Relaxed structures: NaTa0.25Sb0.75O3/PbTiO3 on CaTiO3(001)

Each layer is strained to the substrate's lattice, and an alloy is one ordered cell. In a superlattice, the layers' middles were held while the interfaces relaxed.

Bulk NaTa0.25Sb0.75O3, strained in its (001) plane, started from a⁻a⁻c⁺ tilts (NaTa0.25Sb0.75O3), relaxed in r2SCAN:
{"group": "P-1", "cell": {"a": 5.401, "b": 5.401, "c": 7.727, "alpha": 90.01, "beta": 90.11, "gamma": 90.0}, "sites": [["Na", "2i", 0.0338, 0.5033, 0.2489], ["Na", "2i", 0.4663, 0.0065, 0.7505], ["O", "2i", 0.0164, 0.926, 0.7494], ["O", "2i", 0.2016, 0.3001, 0.5442], ["O", "2i", 0.2055, 0.2964, 0.9619], ["O", "2i", 0.2954, 0.7948, 0.0375], ["O", "2i", 0.2989, 0.8, 0.4576], ["O", "2i", 0.4774, 0.4164, 0.2504], ["Sb", "1b", 0, 0, 0.5], ["Sb", "1e", 0.5, 0.5, 0], ["Sb", "1h", 0.5, 0.5, 0.5], ["Ta", "1a", 0, 0, 0]]}

Bulk NaTa0.25Sb0.75O3, strained in its (001) plane, started from a⁻a⁻c⁻ tilts (NaTa0.25Sb0.75O3), relaxed in r2SCAN:
{"group": "P-1", "cell": {"a": 5.401, "b": 5.401, "c": 7.785, "alpha": 90.06, "beta": 90.33, "gamma": 90.0}, "sites": [["Na", "2i", 0.0066, 0.5071, 0.751], ["Na", "2i", 0.495, 0.004, 0.2506], ["O", "2i", 0.0018, 0.9388, 0.7493], ["O", "2i", 0.1979, 0.6976, 0.4638], ["O", "2i", 0.2038, 0.2973, 0.9721], ["O", "2i", 0.2969, 0.7952, 0.0314], ["O", "2i", 0.3027, 0.1976, 0.533], ["O", "2i", 0.4943, 0.5708, 0.7495], ["Sb", "1b", 0, 0, 0.5], ["Sb", "1e", 0.5, 0.5, 0], ["Sb", "1h", 0.5, 0.5, 0.5], ["Ta", "1a", 0, 0, 0]]}

A superlattice of the two layers (11 Na, 72 O, 13 Pb, 8 Sb, 3 Ta and 13 Ti atoms), relaxed in r2SCAN:
120
Lattice="5.401 0 0 0 5.401 0 -0.0044 0.0375 47.5974" pbc="T T T"
Ta 0.002 5.359 0.024
O 3.833 1.149 0.143
Ti 2.657 2.661 0.13
O 4.256 3.816 0.143
Na 5.376 2.549 1.876
Na 2.709 5.247 1.873
O 0.349 0.072 1.956
O 2.352 2.772 1.958
O 3.762 1.065 3.553
O 4.336 3.766 3.558
Sb 2.707 2.698 3.89
Sb 5.393 5.4 3.882
O 1.076 1.615 4.196
O 1.622 4.313 4.204
Na 2.681 0.188 5.806
O 3.157 2.585 5.804
Na 0.036 2.891 5.803
O 4.996 5.315 5.801
O 1.107 1.61 7.437
O 1.599 4.305 7.433
Ta 5.399 0.015 7.727
Sb 2.699 2.716 7.727
O 3.799 1.126 8.021
O 4.291 3.821 8.017
O 0.397 0.108 9.664
Na 5.364 2.537 9.655
O 2.247 2.841 9.662
Na 2.716 5.237 9.65
O 3.778 1.111 11.249
O 4.318 3.809 11.263
Sb 5.399 0.023 11.591
Sb 2.698 2.723 11.591
O 1.078 1.638 11.918
O 1.618 4.335 11.932
Na 2.68 0.209 13.531
O 3.149 2.605 13.519
Na 0.032 2.909 13.527
O 4.999 5.339 13.518
O 1.099 1.626 15.156
O 1.598 4.322 15.185
Sb 2.698 2.727 15.447
Ta 5.388 0.036 15.453
O 3.779 1.125 15.722
O 4.294 3.826 15.741
O 0.339 0.162 17.389
Na 5.379 2.582 17.388
O 2.276 2.794 17.381
Na 2.691 5.264 17.373
O 4.309 3.825 19.015
O 3.743 1.103 19.066
Sb 5.394 0.041 19.325
Sb 2.684 2.738 19.315
O 1.64 4.39 19.459
O 1.03 1.699 19.63
O 2.959 2.765 21.276
O 5.187 5.328 21.283
Pb 2.703 0.103 21.475
Na 0.005 2.839 21.506
O 1.211 1.507 23.177
Ti 0.022 0.098 23.321
Ti 2.745 2.794 23.301
O 1.438 4.18 23.262
O 3.9 1.246 23.393
O 4.148 3.975 23.414
O 0.073 0.047 25.319
Pb 2.729 0.096 25.341
O 2.613 2.693 25.326
Pb 0.039 2.803 25.302
Ti 0.02 0.078 27.348
O 4.204 1.524 27.318
Ti 2.702 2.774 27.336
O 3.898 4.228 27.308
O 1.526 1.2 27.383
O 1.174 3.899 27.358
Pb 2.715 0.064 29.369
O 2.713 2.731 29.365
Pb 0.002 2.769 29.363
O 5.381 5.422 29.364
Ti 5.397 0.04 31.383
O 3.873 1.217 31.386
O 1.173 1.563 31.381
Ti 2.696 2.74 31.383
O 4.219 3.918 31.386
O 1.519 4.264 31.381
O 0 0.04 33.41
Pb 2.695 0.04 33.41
Pb -0.004 2.74 33.41
O 2.692 2.74 33.41
Ti 5.397 0.039 35.437
O 1.519 1.216 35.439
O 4.219 1.563 35.434
Ti 2.696 2.74 35.437
O 1.173 3.917 35.439
O 3.873 4.263 35.434
Pb 2.697 0.039 37.464
O 5.392 0.039 37.464
O 2.7 2.74 37.464
Pb 5.396 2.74 37.464
Ti 0 5.425 39.436
O 3.881 1.229 39.497
O 1.159 1.58 39.47
Ti 2.692 2.723 39.522
O 4.22 3.938 39.494
O 1.523 4.289 39.467
O 0.036 0.058 41.513
Pb 0.001 2.71 41.491
O 2.659 2.768 41.468
Pb 2.688 5.405 41.49
Ti 5.384 5.419 43.442
O 4.212 1.567 43.473
O 3.891 4.272 43.472
O 1.479 1.273 43.566
Ti 2.704 2.717 43.609
O 1.21 3.981 43.57
Pb 5.382 2.712 45.503
O 2.818 2.754 45.511
Pb 2.697 5.415 45.505
O 5.269 0.044 45.592
O 1.145 1.614 47.424
O 1.591 4.291 47.427
